Relaxed surfaces of V2NbO9TiCl (P4/n)

Miller indices refer to the conventional cell with roughly a = 6.5 Å, c = 8.8 Å. A slab's termination, or an adsorbate's site, needn't be the most stable one. Unless it was free, the lattice is the bulk crystal's, which may come from another functional.

A (001) slab (4 Cl, 4 Nb, 36 O, 4 Ti and 8 V atoms), relaxed in r2SCAN+rVV10+U:
56
Lattice="6.5824 0 0 0 6.5824 0 0 0 34.7222" pbc="T T F"
Cl 4.937 4.937 7.347
Ti 4.937 4.937 9.553
O 5.184 0.282 9.729
O 4.69 3.01 9.729
O 0.282 4.69 9.729
O 3.01 5.184 9.729
V 4.937 1.646 10.682
V 1.646 4.937 10.682
O 3.518 1.384 11.642
O 6.356 1.907 11.642
O 1.907 3.518 11.642
O 1.384 6.356 11.642
O 4.937 4.937 11.716
Nb 1.646 1.646 12.162
Nb 4.937 4.937 13.481
O 5.162 0.27 13.908
O 1.646 1.646 13.933
O 4.711 3.021 13.908
O 0.27 4.711 13.908
O 3.021 5.162 13.908
V 4.937 1.646 14.925
V 1.646 4.937 14.925
O 3.56 1.442 15.883
O 6.314 1.85 15.883
O 1.85 3.56 15.883
O 1.442 6.314 15.883
Ti 1.646 1.646 15.983
Cl 4.937 4.937 16.425
Cl 1.646 1.646 18.297
Ti 4.937 4.937 18.739
O 5.141 0.269 18.839
O 4.733 3.022 18.839
O 0.269 4.733 18.839
O 3.022 5.141 18.839
V 4.937 1.646 19.797
V 1.646 4.937 19.797
O 3.562 1.42 20.814
O 6.312 1.871 20.814
O 1.871 3.562 20.814
O 4.937 4.937 20.789
O 1.42 6.312 20.814
Nb 1.646 1.646 21.241
Nb 4.937 4.937 22.56
O 1.646 1.646 23.007
O 5.198 0.227 23.08
O 4.675 3.064 23.08
O 0.227 4.675 23.08
O 3.064 5.198 23.08
V 4.937 1.646 24.041
V 1.646 4.937 24.041
O 3.573 1.399 24.993
O 6.301 1.893 24.993
O 1.893 3.573 24.993
O 1.399 6.301 24.993
Ti 1.646 1.646 25.17
Cl 1.646 1.646 27.375
